Relaxed point defects in Lu8N6Zr7 (R3m)

Each is one defect in a periodic cell, named by the atoms that it adds and removes. Nearby atoms may have rearranged, and its site needn't be the most stable one. Unless it was free, the lattice is the bulk crystal's, which may come from another functional.

One N vacancy (Lu56N41Zr49, net moment 4.3 μB), relaxed in r2SCAN:
146
Lattice="8.3277 2.8848 0 1.6655 8.6544 0 1.6655 0.9616 39.882" pbc="T T T"
Lu 1.666 2.885 0.01
Lu 4.995 2.884 0.016
Lu 3.331 5.77 0.005
Lu 6.661 5.77 0.01
Lu 1.666 8.654 0.01
Lu 4.998 8.654 0.016
Lu 8.327 8.657 0.016
N 3.328 1.923 1.255
N 1.665 4.808 1.259
N 4.997 4.808 1.259
N 8.328 4.808 1.259
N 3.331 7.693 1.259
N 6.664 7.69 1.255
N 8.329 10.58 1.255
Lu 1.661 0.957 2.709
Lu 3.331 3.854 2.712
Lu 6.66 3.853 2.709
Lu 1.672 6.727 2.712
Lu 4.99 6.727 2.712
Lu 8.334 6.73 2.709
Lu 6.662 9.616 2.732
N 1.675 2.875 4.042
N 4.998 2.883 4.037
N 3.331 5.77 4.031
N 6.666 5.783 4.042
N 4.997 8.656 4.037
N 8.326 8.654 4.037
N 9.98 11.536 4.042
Lu 3.276 1.955 5.387
Lu 1.655 4.825 5.433
Lu 4.987 4.79 5.433
Lu 8.328 4.808 5.432
Lu 6.662 7.629 5.387
Lu 3.351 7.694 5.433
Lu 8.383 10.61 5.387
N 1.679 0.966 6.785
N 3.34 3.837 6.786
N 6.659 3.832 6.785
N 1.653 6.728 6.786
N 5 6.743 6.786
N 8.317 6.741 6.785
Lu 1.676 2.867 8.157
Lu 4.996 2.949 8.208
Lu 3.331 5.77 8.159
Lu 6.673 5.787 8.157
Lu 4.941 8.622 8.208
Lu 8.384 8.623 8.208
Lu 9.973 11.539 8.157
N 3.336 1.921 9.524
N 1.656 4.818 9.523
N 4.992 4.795 9.523
N 8.328 4.808 9.534
N 3.344 7.696 9.523
N 6.661 7.698 9.524
N 8.324 10.574 9.524
Lu 1.659 0.965 10.892
Lu 3.327 3.847 10.897
Lu 6.669 3.85 10.892
Lu 4.998 6.727 10.897
Lu 8.328 6.723 10.892
Lu 6.662 9.616 10.877
Lu 9.996 9.619 10.897
N 1.666 2.885 12.285
N 4.995 2.887 12.288
N 3.331 5.769 12.286
N 6.662 5.77 12.285
N 4.996 8.652 12.288
N 8.33 8.655 12.288
N 9.993 11.539 12.285
Lu 3.332 1.921 13.587
Lu 1.664 4.808 13.591
Lu 4.997 4.806 13.591
Lu 8.328 4.808 13.593
Lu 3.332 7.694 13.591
Lu 6.663 7.694 13.587
Lu 8.326 10.577 13.587
N 1.666 0.961 15.068
N 3.331 3.846 15.069
N 6.662 3.846 15.068
N 4.996 6.731 15.069
N 8.328 6.731 15.069
N 6.662 9.616 15.068
N 9.993 9.616 15.069
Lu 1.666 2.885 16.296
Lu 4.997 2.884 16.297
Lu 3.331 5.769 16.296
Lu 6.662 5.77 16.297
Lu 4.997 8.655 16.297
Lu 8.327 8.654 16.297
Lu 9.993 11.539 16.296
Lu 1.665 0.962 19.307
Lu 3.331 3.847 19.308
Lu 6.662 3.846 19.308
Lu 4.996 6.731 19.308
Lu 8.327 6.731 19.307
Lu 6.662 9.616 19.307
Lu 9.993 9.616 19.307
Zr 1.666 2.885 21.927
Zr 4.997 2.885 21.926
Zr 3.332 5.77 21.925
Zr 6.662 5.769 21.926
Zr 4.996 8.655 21.926
Zr 8.328 8.654 21.926
Zr 9.993 11.54 21.926
Zr 3.331 3.847 24.45
Zr 6.662 3.846 24.45
Zr 4.997 6.731 24.45
Zr 8.328 6.731 24.45
Zr 6.662 9.616 24.45
Zr 9.994 9.616 24.449
Zr 1.666 0.962 24.45
Zr 1.665 2.885 26.968
Zr 4.996 2.885 26.968
Zr 3.331 5.77 26.968
Zr 6.662 5.77 26.968
Zr 4.997 8.655 26.968
Zr 8.328 8.655 26.968
Zr 9.993 11.539 26.968
Zr 1.666 0.962 29.493
Zr 3.331 3.847 29.493
Zr 6.662 3.846 29.493
Zr 4.997 6.732 29.493
Zr 8.328 6.732 29.493
Zr 6.663 9.616 29.493
Zr 9.993 9.617 29.493
Zr 4.997 2.885 32.018
Zr 3.332 5.77 32.018
Zr 6.662 5.77 32.018
Zr 9.994 5.77 32.017
Zr 4.997 8.654 32.018
Zr 8.328 8.654 32.019
Zr 9.994 11.539 32.019
Zr 1.667 0.961 34.559
Zr 3.331 3.848 34.559
Zr 6.663 3.846 34.559
Zr 4.997 6.731 34.559
Zr 8.327 6.731 34.56
Zr 6.662 9.617 34.559
Zr 9.993 9.615 34.559
Zr 4.998 2.886 37.03
Zr 3.33 5.771 37.03
Zr 6.662 5.768 37.03
Zr 9.994 5.77 37.03
Zr 4.998 8.654 37.03
Zr 8.326 8.655 37.03
Zr 9.994 11.538 37.03
